Relaxed structures: BaV2O6

One point defect at a time was put into BaV2O6: O vacancy (site 2 of 3); O vacancy (site 3 of 3); V vacancy. The perfect cell has 27 atoms. Its lattice was held, and the atoms relaxed.

A neutral O vacancy (site 2 of 3) in BaV2O6 (C2/m), 27-atom cell, spin-polarized, relaxed in PBEsol:
26
Lattice="1.4453 0 -7.3114 5.8744 -5.5958 0.1232 -5.8744 -5.5958 -0.1232" pbc="T T T"
Ba 1.504 -7.487 -7.181
Ba 1.504 -3.705 -7.181
O 2.919 -5.596 -6.12
O 2.597 -9.527 -5.933
O 2.597 -1.664 -5.933
O -0.53 -7.26 -5.542
O -0.53 -3.931 -5.542
O 5.491 -5.596 -5.298
V -2.033 -7.562 -4.963
V -2.033 -3.629 -4.963
V 3.952 -5.596 -4.784
O 3.689 -7.437 -4.383
O 3.689 -3.755 -4.383
O -2.305 -7.275 -3.119
O -2.305 -3.917 -3.119
O 3.639 -5.596 -2.841
V 3.426 -7.524 -2.459
V 3.426 -3.668 -2.459
V -2.399 -5.596 -2.341
O 1.934 -7.546 -1.82
O 1.934 -3.646 -1.82
O -3.847 -5.596 -1.6
O -1.281 -9.163 -1.374
O -1.281 -2.029 -1.374
O -1.166 -5.596 -1.209
Ba 5.698 -5.596 -0.051

A neutral O vacancy (site 3 of 3) in BaV2O6 (C2/m), 27-atom cell, spin-polarized, relaxed in PBEsol:
26
Lattice="1.4453 0 -7.3114 5.8744 -5.5958 0.1232 -5.8744 -5.5958 -0.1232" pbc="T T T"
Ba -4.301 -5.596 -7.165
O 2.596 -9.084 -5.966
O 2.595 -5.596 -5.964
O 2.596 -2.108 -5.966
O -0.624 -7.373 -5.673
O -0.624 -3.819 -5.673
O 5.272 -5.596 -5.514
V -2.061 -7.476 -4.921
V -2.061 -3.716 -4.921
V 3.814 -5.596 -4.796
O -2.504 -5.596 -4.686
O 3.756 -7.45 -4.276
O 3.756 -3.742 -4.276
O -2.024 -7.419 -2.942
O -2.024 -3.772 -2.942
O 3.608 -5.596 -2.849
V -2.6 -5.596 -2.736
V 3.557 -7.46 -2.362
V 3.557 -3.731 -2.362
O 2.066 -7.534 -1.699
O -3.87 -5.596 -1.721
O 2.066 -3.657 -1.699
O -1.151 -9.407 -1.273
O -1.151 -1.784 -1.273
Ba -0.029 -7.442 -0.112
Ba -0.029 -3.75 -0.112

A neutral V vacancy in BaV2O6 (C2/m), 27-atom cell, spin-polarized, relaxed in PBEsol (doubtful: the result may have an error that comes from the set-up or the analysis):
26
Lattice="1.4453 0 -7.3114 5.8744 -5.5958 0.1232 -5.8744 -5.5958 -0.1232" pbc="T T T"
Ba -4.53 -5.596 -6.87
O 2.312 -5.596 -6.052
O 2.616 -9.169 -5.888
O 2.616 -2.023 -5.888
O -0.55 -7.533 -5.71
O 4.981 -5.596 -5.663
O -0.55 -3.658 -5.71
V -1.946 -7.409 -4.885
V 3.544 -5.596 -4.89
V -1.946 -3.783 -4.885
O -2.222 -5.596 -4.709
O 3.522 -7.408 -4.383
O 3.522 -3.784 -4.383
O -1.687 -7.676 -3.059
O -1.687 -3.516 -3.059
O 3.529 -5.596 -2.928
V 3.628 -7.437 -2.395
V 3.628 -3.755 -2.395
O 2.179 -7.678 -1.663
O 2.179 -3.514 -1.663
O -3.449 -5.596 -1.402
O -1.062 -9.594 -1.325
O -1.062 -1.597 -1.325
O -2.289 -5.596 -1.069
Ba 0.03 -7.552 -0.231
Ba 0.03 -3.64 -0.231
